Relaxed crystal structures

Sc2Fe2Ge2C (C2/m), relaxed in r2SCAN:
{"group": "C2/m", "cell": {"a": 10.391, "b": 3.583, "c": 6.722, "beta": 124.36}, "sites": [["Sc", "4i", 0.4392, 0, 0.725], ["Fe", "4i", 0.2003, 0, 0.0764], ["Ge", "4i", 0.1442, 0, 0.659], ["C", "2a", 0, 0, 0]]}

ScFeGe (P-62m), relaxed in r2SCAN:
{"group": "P-62m", "cell": {"a": 6.511, "c": 4.009}, "sites": [["Sc", "3g", 0.5779, 0, 0.5], ["Fe", "3f", 0.2214, 0, 0], ["Ge", "2c", "1/3", "2/3", 0], ["Ge", "1b", 0, 0, 0.5]]}

ScFeGa5 (P4/mmm), relaxed in r2SCAN:
{"group": "P4/mmm", "cell": {"a": 4.131, "c": 6.643}, "sites": [["Sc", "1a", 0, 0, 0], ["Fe", "1b", 0, 0, 0.5], ["Ga", "1c", 0.5, 0.5, 0], ["Ga", "4i", 0, 0.5, 0.302]]}

ScFeZnGa4 (P4/mmm), relaxed in r2SCAN:
{"group": "P4/mmm", "cell": {"a": 4.164, "c": 6.48}, "sites": [["Sc", "1a", 0, 0, 0], ["Fe", "1b", 0, 0, 0.5], ["Zn", "1c", 0.5, 0.5, 0], ["Ga", "4i", 0, 0.5, 0.2963]]}

ScFeAl5 (P4/mmm), relaxed in r2SCAN:
{"group": "P4/mmm", "cell": {"a": 4.14, "c": 6.658}, "sites": [["Sc", "1a", 0, 0, 0], ["Fe", "1b", 0, 0, 0.5], ["Al", "1c", 0.5, 0.5, 0], ["Al", "4i", 0, 0.5, 0.3041]]}

ScFePtGa7 (I4mm), relaxed in r2SCAN:
{"group": "I4mm", "cell": {"a": 4.14, "c": 19.553}, "sites": [["Sc", "2a", 0, 0, 0], ["Fe", "2a", 0, 0, 0.1701], ["Pt", "2a", 0, 0, 0.8261], ["Ga", "2a", 0, 0, 0.4984], ["Ga", "4b", 0, 0.5, 0.1037], ["Ga", "4b", 0, 0.5, 0.2438], ["Ga", "4b", 0, 0.5, 0.3978]]}

ScFeGa4Si (P4/mmm), relaxed in r2SCAN:
{"group": "P4/mmm", "cell": {"a": 4.074, "c": 6.683}, "sites": [["Sc", "1a", 0, 0, 0], ["Fe", "1b", 0, 0, 0.5], ["Si", "1c", 0.5, 0.5, 0], ["Ga", "4i", 0, 0.5, 0.3022]]}

ScFeIr6 (P4/mmm), relaxed in r2SCAN:
{"group": "P4/mmm", "cell": {"a": 3.853, "c": 7.768}, "sites": [["Sc", "1a", 0, 0, 0], ["Fe", "1b", 0, 0, 0.5], ["Ir", "1c", 0.5, 0.5, 0], ["Ir", "1d", 0.5, 0.5, 0.5], ["Ir", "4i", 0, 0.5, 0.2601]]}

ScFeIr6 (Fm-3m), relaxed in r2SCAN:
{"group": "Fm-3m", "cell": {"a": 7.724}, "sites": [["Sc", "4a", 0, 0, 0], ["Fe", "4b", 0.5, 0.5, 0.5], ["Ir", "24d", 0, 0.25, 0.25]]}

ScFe2Ir5 (I4/mmm), relaxed in r2SCAN:
{"group": "I4/mmm", "cell": {"a": 3.93, "c": 14.691}, "sites": [["Sc", "2a", 0, 0, 0], ["Ir", "2b", 0, 0, 0.5], ["Ir", "8g", 0, 0.5, 0.1359], ["Fe", "4e", 0, 0, 0.2495]]}
